Relaxed structures: Cmc21 Ge2ON2(100) on Cmcm Ta3N5(001)

2 cells of Ge2ON2(100) on 3 of Ta3N5(001), with [01-1] along [310]; the film is strained by +1.1% and +0.2% in the plane and +0.0% along its normal. The learned potential PET-MAD placed the film on the substrate, for up to three pairs of terminations. DFT then relaxed up to 6 Å on each side of the interface, with the rest of the substrate held and the rest of the film rigid, and the same atoms of each slab alone.

The interface (32 Ge, 107 N, 16 O and 45 Ta atoms), relaxed in r2SCAN+rVV10:
200
Lattice="5.811 5.1202 0 -5.811 5.1202 0 0 0 57.6" pbc="T T F"
N -1.94 2.02 6.62
N 1.934 2.02 6.62
N -0.003 7.14 6.62
Ta -0.003 1.461 6.886
Ta -1.94 6.581 6.886
Ta 1.934 6.581 6.886
N -1.939 4.817 7.343
N 1.935 4.817 7.343
N -0.002 9.937 7.343
Ta -1.938 3.241 8.446
Ta 1.936 3.241 8.446
Ta -0.001 8.361 8.446
N -0.001 2.507 8.556
N -1.938 7.627 8.556
N 1.936 7.627 8.556
N -1.935 4.658 9.954
N 1.939 4.658 9.954
N 0.002 9.778 9.954
N -1.938 1.987 10.357
N 1.937 1.987 10.357
N -0.001 7.107 10.357
Ta 0.002 1.381 10.555
Ta -1.935 6.501 10.555
Ta 1.939 6.501 10.555
Ta -1.937 3.752 11.768
Ta 1.937 3.752 11.768
Ta 0 8.872 11.768
N 0 3.158 11.908
N -1.937 8.278 11.908
N 1.937 8.278 11.908
N 0 0.482 12.375
N -1.937 5.602 12.375
N 1.937 5.602 12.375
Ta 0 2.016 13.719
N -1.937 2.694 13.719
N 1.937 2.694 13.719
Ta -1.937 7.136 13.719
Ta 1.937 7.136 13.719
N 0 7.814 13.719
N 0 0.482 15.063
N -1.937 5.602 15.063
N 1.937 5.602 15.063
N 0 3.158 15.53
N -1.937 8.278 15.53
N 1.937 8.278 15.53
Ta -1.937 3.752 15.67
Ta 1.937 3.752 15.67
Ta 0 8.872 15.67
Ta 0 1.369 16.904
Ta -1.937 6.489 16.904
Ta 1.937 6.489 16.904
N -1.937 1.963 17.044
N 1.937 1.963 17.044
N 0 7.083 17.044
N -1.937 4.639 17.511
N 1.937 4.639 17.511
N 0 9.759 17.511
N 0 2.426 18.855
Ta -1.937 3.104 18.855
Ta 1.937 3.104 18.855
N -1.937 7.547 18.855
N 1.937 7.547 18.855
Ta 0 8.224 18.855
N -1.937 4.639 20.199
N 1.937 4.639 20.199
N 0 9.759 20.199
N -1.937 1.963 20.666
N 1.937 1.963 20.666
N 0 7.083 20.666
Ta 0 1.369 20.806
Ta -1.937 6.489 20.806
Ta 1.937 6.489 20.806
Ta -1.937 3.752 22.04
Ta 1.937 3.752 22.04
Ta 0 8.872 22.04
N 0 3.158 22.18
N -1.937 8.278 22.18
N 1.937 8.278 22.18
N 0 0.482 22.647
N -1.937 5.602 22.647
N 1.937 5.602 22.647
Ta 0 2.016 23.991
N -1.937 2.694 23.991
N 1.937 2.694 23.991
Ta -1.937 7.136 23.991
Ta 1.937 7.136 23.991
N 0 7.814 23.991
N 0 0.482 25.335
N -1.937 5.602 25.335
N 1.937 5.602 25.335
N 0 3.158 25.802
N -1.937 8.278 25.802
N 1.937 8.278 25.802
Ta -1.937 3.752 25.942
Ta 1.937 3.752 25.942
Ta 0 8.872 25.942
Ta 1.906 6.613 27.132
Ta -0.024 1.411 27.156
Ta -1.888 6.459 27.161
N -0.007 7.098 27.245
N 1.965 1.933 27.336
N -1.941 1.976 27.326
N -2.054 4.621 27.722
N 1.929 4.719 27.831
N -0.044 9.774 27.768
N -0.009 2.349 29.104
N 1.842 7.623 29.132
Ta 2.052 2.816 29.204
Ta -1.92 3.106 29.203
N -1.777 7.456 29.238
Ta -0.011 8.446 29.206
N 1.97 4.778 29.27
N -1.412 4.658 30.194
N -0.069 9.694 30.621
Ta 1.994 6.2 30.723
N 1.957 1.737 30.805
Ta -0.026 1.295 30.861
N -2.018 1.846 30.851
Ta -1.821 6.184 31.061
N 0.162 6.815 31.574
O 2.307 4.82 31.969
O -2.587 5.273 32.532
Ge 0.347 1.951 33.451
Ge 0.404 7.029 33.46
Ge 2.126 4.456 33.718
Ge -3.553 4.543 33.833
N 2.06 7.831 33.828
N 1.998 2.683 33.998
N -5.207 5.262 33.956
N 0.541 5.295 34.046
N -0.918 7.83 34.468
N 3.499 5.281 34.594
N -0.868 2.717 34.69
Ge -0.7 9.59 34.949
Ge -2.508 7.048 35.047
Ge 3.317 7.055 34.975
Ge -0.712 4.488 35.106
N -2.408 5.215 35.121
O 2.813 7.421 36.624
O -0.22 9.944 36.609
O -0.06 4.854 36.693
O -2.859 7.636 36.662
Ge -0.691 4.472 38.269
Ge -2.473 7.033 38.271
Ge 3.338 7.033 38.271
Ge -0.691 9.593 38.269
N -0.839 2.683 38.581
N -2.334 5.239 38.56
N 3.477 5.239 38.56
N -0.839 7.803 38.581
N 2.066 2.682 39.339
N 2.066 7.802 39.339
N -5.239 5.239 39.362
N 0.572 5.239 39.362
Ge 0.432 1.914 39.648
Ge 0.432 7.034 39.648
Ge -3.596 4.472 39.654
Ge 2.215 4.472 39.654
O -0.034 2.346 41.284
O -3.056 4.86 41.285
O 2.755 4.86 41.285
O -0.034 7.467 41.284
Ge 0.433 1.913 42.92
Ge -3.596 4.472 42.918
Ge 2.215 4.472 42.918
Ge 0.433 7.033 42.92
N 2.067 2.683 43.23
N -5.24 5.239 43.209
N 0.571 5.239 43.209
N 2.067 7.803 43.23
N -0.839 2.682 43.988
N -2.333 5.239 44.011
N 3.478 5.239 44.011
N -0.839 7.802 43.988
Ge -0.69 4.472 44.303
Ge -2.473 7.034 44.297
Ge 3.338 7.034 44.297
Ge -0.69 9.592 44.303
O -0.205 4.909 45.934
O -2.966 7.423 45.939
O 2.845 7.423 45.939
O -0.205 10.029 45.934
Ge -0.667 4.463 47.571
Ge -2.402 7.079 47.568
Ge 3.409 7.079 47.568
Ge -0.667 9.583 47.571
N -0.762 2.678 47.83
N -0.762 7.798 47.83
N -2.263 5.297 47.959
N 3.548 5.297 47.959
Ge -3.692 4.447 48.548
Ge 2.119 4.447 48.548
N 2.092 2.697 48.611
N -5.222 5.301 48.61
N 0.589 5.301 48.61
N 2.092 7.818 48.611
Ge 0.389 1.978 49.179
Ge 0.389 7.098 49.179
O 0.008 2.306 50.738
O 0.008 7.426 50.738

The strained slab of Cmc21 Ge2ON2(100) alone (32 Ge, 32 N and 16 O atoms), relaxed in r2SCAN+rVV10:
80
Lattice="5.811 5.1202 0 -5.811 5.1202 0 0 0 32" pbc="T T F"
O -3.121 5.019 6.623
O 2.689 5.019 6.622
Ge -3.581 4.603 8.136
Ge 2.231 4.604 8.135
Ge 0.472 1.947 8.71
N 1.998 2.812 8.711
N -5.296 5.317 8.693
N 0.515 5.317 8.694
Ge 0.472 7.066 8.71
N 1.998 7.932 8.711
N -0.948 2.801 9.333
N -0.949 7.921 9.333
N -2.452 5.295 9.53
N 3.359 5.295 9.529
Ge -0.802 4.583 9.738
Ge 5.01 4.582 9.738
Ge -2.547 7.086 9.729
Ge 3.264 7.086 9.729
O -0.203 4.919 11.364
O -2.962 7.572 11.369
O 2.849 7.572 11.369
O -0.203 10.039 11.364
Ge -0.723 4.529 12.995
Ge 5.088 4.529 12.995
Ge -2.505 7.09 12.997
Ge 3.306 7.09 12.997
N -0.872 2.74 13.306
N -2.367 5.296 13.286
N 3.444 5.296 13.286
N -0.872 7.86 13.306
N 2.034 2.739 14.065
N -5.271 5.296 14.088
N 0.539 5.296 14.088
N 2.034 7.859 14.065
Ge 0.4 1.971 14.374
Ge -3.628 4.529 14.38
Ge 2.183 4.529 14.38
Ge 0.4 7.091 14.374
O -0.067 2.404 16.01
O -3.088 4.917 16.012
O 2.723 4.917 16.012
O -0.067 7.524 16.01
Ge 0.4 1.97 17.646
Ge -3.629 4.529 17.644
Ge 2.182 4.529 17.644
Ge 0.4 7.09 17.646
N -5.272 5.296 17.935
N 0.539 5.296 17.935
N 2.034 2.74 17.956
N 2.034 7.86 17.956
N -0.872 2.739 18.714
N -2.366 5.296 18.737
N 3.445 5.296 18.737
N -0.872 7.859 18.714
Ge -0.723 4.529 19.029
Ge 5.088 4.529 19.029
Ge -2.506 7.091 19.023
Ge 3.305 7.091 19.023
O -0.238 4.966 20.66
O 5.573 4.966 20.66
O -2.998 7.48 20.665
O 2.813 7.48 20.665
Ge -0.699 4.52 22.297
Ge 5.112 4.52 22.297
Ge -2.434 7.136 22.294
Ge 3.377 7.136 22.294
N -0.794 2.735 22.556
N -0.794 7.855 22.556
N -2.295 5.354 22.685
N 3.516 5.354 22.685
N 2.06 2.755 23.337
Ge -3.724 4.504 23.274
Ge 2.086 4.504 23.274
N -5.254 5.358 23.336
N 0.557 5.358 23.336
N 2.06 7.875 23.337
Ge 0.357 2.035 23.905
Ge 0.357 7.155 23.905
O -0.024 2.363 25.464
O -0.024 7.483 25.464
